Relaxed surfaces of ThZrO4 (P2/c)

Miller indices refer to the conventional cell with roughly a = 5.3 Å, b = 5.6 Å, c = 5.5 Å, beta = 96.0°. A slab's termination, or an adsorbate's site, needn't be the most stable one. Unless it was free, the lattice is the bulk crystal's, which may come from another functional.

A (11-1) slab (24 O, 6 Th and 6 Zr atoms), relaxed in r2SCAN with the first 23 atoms held:
36
Lattice="7.3144 0 0 -3.5285 6.8618 0 0 0 24.2383" pbc="T T F"
O -1.071 2.818 6.637
O 1.142 0.015 6.769
O 2.783 2.615 6.909
O 0.743 6.402 7.135
Th 6.425 0.516 7.581
Zr 4.629 3.629 7.596
Zr 2.679 0.739 7.725
Th 0.934 4.04 7.666
O 3.072 5.057 7.825
O -1.173 4.657 8.533
O 4.625 1.903 8.592
O 0.804 1.877 8.696
O 2.662 0.353 9.814
O 6.288 0.225 9.992
O 1.191 4.434 9.983
O 4.231 4.022 10.555
Zr 0.818 1.417 10.716
Th -0.946 5.003 10.827
Th 4.475 1.688 10.911
Zr 2.711 5.273 11.022
O -0.702 2.668 11.183
O -2.76 6.465 11.746
O 2.338 2.256 11.755
O 0.916 6.304 11.942
O -1.087 4.78 13.143
O 2.753 4.794 13.051
O 4.708 2.022 13.199
O 0.466 1.622 13.911
Zr 0.864 5.938 14.023
Th 2.607 2.641 14.077
Zr -1.089 3.05 14.136
Th -2.886 6.163 14.159
O 2.799 0.277 14.602
O 0.754 4.062 14.831
O 2.4 6.666 14.977
O 4.617 3.854 15.103

A (11-1) slab with F added as an adsorbate (1 F, 24 O, 6 Th and 6 Zr atoms, net moment 1 μB), relaxed in r2SCAN with the first 23 atoms held:
37
Lattice="7.3144 0 0 -3.5285 6.8618 0 0 0 24.2383" pbc="T T F"
O -1.071 2.818 6.637
O 1.142 0.015 6.769
O 2.783 2.615 6.909
O 0.743 6.402 7.135
Th 6.425 0.516 7.581
Zr 4.629 3.629 7.596
Zr 2.679 0.739 7.725
Th 0.934 4.04 7.666
O 3.072 5.057 7.825
O -1.173 4.657 8.533
O 4.625 1.903 8.592
O 0.804 1.877 8.696
O 2.662 0.353 9.814
O 6.288 0.225 9.992
O 1.191 4.434 9.983
O 4.231 4.022 10.555
Zr 0.818 1.417 10.716
Th -0.946 5.003 10.827
Th 4.475 1.688 10.911
Zr 2.711 5.273 11.022
O -0.702 2.668 11.183
O -2.76 6.465 11.746
O 2.338 2.256 11.755
O 0.895 6.296 11.888
O -1.045 4.783 13.109
O 2.751 4.902 13.088
O 4.777 1.913 13.274
Zr 0.842 5.928 13.916
O 0.373 1.544 14.052
Zr -1.071 3.044 14.129
Th -2.8 6.125 14.139
Th 2.642 2.626 14.299
O 2.808 0.216 14.47
O 0.751 4.121 14.764
O 4.682 3.93 15.054
O 2.372 6.763 15.097
F 2.495 2.335 16.379

A (11-1) slab with F added as an adsorbate (1 F, 24 O, 6 Th and 6 Zr atoms, net moment 1 μB), relaxed in r2SCAN with the first 23 atoms held:
37
Lattice="7.3144 0 0 -3.5285 6.8618 0 0 0 24.2383" pbc="T T F"
O -1.071 2.818 6.637
O 1.142 0.015 6.769
O 2.783 2.615 6.909
O 0.743 6.402 7.135
Th 6.425 0.516 7.581
Zr 4.629 3.629 7.596
Zr 2.679 0.739 7.725
Th 0.934 4.04 7.666
O 3.072 5.057 7.825
O -1.173 4.657 8.533
O 4.625 1.903 8.592
O 0.804 1.877 8.696
O 2.662 0.353 9.814
O 6.288 0.225 9.992
O 1.191 4.434 9.983
O 4.231 4.022 10.555
Zr 0.818 1.417 10.716
Th -0.946 5.003 10.827
Th 4.475 1.688 10.911
Zr 2.711 5.273 11.022
O -0.702 2.668 11.183
O -2.76 6.465 11.746
O 2.338 2.256 11.755
O 0.845 6.317 11.89
O 2.675 4.896 13.029
O -1.048 4.805 13.213
O 4.747 1.918 13.292
O 0.413 1.587 13.866
Zr 0.728 5.921 13.923
Th 2.611 2.691 14.086
Th -2.846 6.148 14.122
Zr -1.088 2.961 14.354
O 2.776 0.283 14.597
O 0.816 4.092 14.792
O 4.372 3.986 14.943
O 2.317 6.553 15.163
F -1.1 2.329 16.176

A (11-1) slab with F added as an adsorbate (1 F, 24 O, 6 Th and 6 Zr atoms, net moment 1 μB), relaxed in r2SCAN with the first 23 atoms held:
37
Lattice="7.3144 0 0 -3.5285 6.8618 0 0 0 24.2383" pbc="T T F"
O -1.071 2.818 6.637
O 1.142 0.015 6.769
O 2.783 2.615 6.909
O 0.743 6.402 7.135
Th 6.425 0.516 7.581
Zr 4.629 3.629 7.596
Zr 2.679 0.739 7.725
Th 0.934 4.04 7.666
O 3.072 5.057 7.825
O -1.173 4.657 8.533
O 4.625 1.903 8.592
O 0.804 1.877 8.696
O 2.662 0.353 9.814
O 6.288 0.225 9.992
O 1.191 4.434 9.983
O 4.231 4.022 10.555
Zr 0.818 1.417 10.716
Th -0.946 5.003 10.827
Th 4.475 1.688 10.911
Zr 2.711 5.273 11.022
O -0.702 2.668 11.183
O -2.76 6.465 11.746
O 2.338 2.256 11.755
O 0.874 6.278 11.981
O 2.796 4.837 13.041
O -1.183 4.723 13.147
O 4.789 2.138 13.202
Th 2.674 2.652 14.038
Zr 0.693 5.849 14.014
Th -2.893 6.067 14.244
O 2.715 0.384 14.251
Zr -1.21 3.144 14.412
O 0.01 1.432 14.538
O 0.816 3.859 14.538
O 2.267 6.615 15.031
O 4.302 3.768 15.175
F -0.959 5.153 15.635

A (11-1) slab (24 O, 6 Th and 6 Zr atoms), relaxed in HSE06+D4 with the first 23 atoms held:
36
Lattice="7.3144 0 0 -3.5285 6.8618 0 0 0 24.2383" pbc="T T F"
O -1.071 2.818 6.637
O 1.142 0.015 6.769
O 2.783 2.615 6.909
O 0.743 6.402 7.135
Th 6.425 0.516 7.581
Zr 4.629 3.629 7.596
Zr 2.679 0.739 7.725
Th 0.934 4.04 7.666
O 3.072 5.057 7.825
O -1.173 4.657 8.533
O 4.625 1.903 8.592
O 0.804 1.877 8.696
O 2.662 0.353 9.814
O 6.288 0.225 9.992
O 1.191 4.434 9.983
O 4.231 4.022 10.555
Zr 0.818 1.417 10.716
Th -0.946 5.003 10.827
Th 4.475 1.688 10.911
Zr 2.711 5.273 11.022
O -0.702 2.668 11.183
O -2.76 6.465 11.746
O 2.338 2.256 11.755
O 0.922 6.303 11.926
O 2.751 4.792 13.02
O -1.081 4.789 13.111
O 4.705 2.026 13.171
O 0.462 1.624 13.88
Th 2.6 2.637 14.033
Zr 0.864 5.935 13.988
Zr -1.086 3.055 14.079
Th -2.885 6.162 14.118
O 2.798 0.276 14.549
O 0.752 4.059 14.769
O 2.401 6.648 14.927
O 4.634 3.862 15.041

A (11-1) slab with F added as an adsorbate (1 F, 24 O, 6 Th and 6 Zr atoms, net moment 1 μB), relaxed in HSE06+D4 with the first 23 atoms held:
37
Lattice="7.3144 0 0 -3.5285 6.8618 0 0 0 24.2383" pbc="T T F"
O -1.071 2.818 6.637
O 1.142 0.015 6.769
O 2.783 2.615 6.909
O 0.743 6.402 7.135
Th 6.425 0.516 7.581
Zr 4.629 3.629 7.596
Zr 2.679 0.739 7.725
Th 0.934 4.04 7.666
O 3.072 5.057 7.825
O -1.173 4.657 8.533
O 4.625 1.903 8.592
O 0.804 1.877 8.696
O 2.662 0.353 9.814
O 6.288 0.225 9.992
O 1.191 4.434 9.983
O 4.231 4.022 10.555
Zr 0.818 1.417 10.716
Th -0.946 5.003 10.827
Th 4.475 1.688 10.911
Zr 2.711 5.273 11.022
O -0.702 2.668 11.183
O -2.76 6.465 11.746
O 2.338 2.256 11.755
O 0.843 6.311 11.875
O 2.664 4.911 13.01
O 4.747 1.925 13.248
O -1.042 4.811 13.182
O 0.407 1.566 13.837
Zr 0.721 5.889 13.884
Th 2.615 2.684 14.042
Th -2.835 6.147 14.083
Zr -1.083 2.954 14.293
O 2.786 0.271 14.541
O 0.81 4.062 14.722
O 4.378 3.984 14.874
O 2.308 6.498 15.174
F -1.127 2.315 16.103
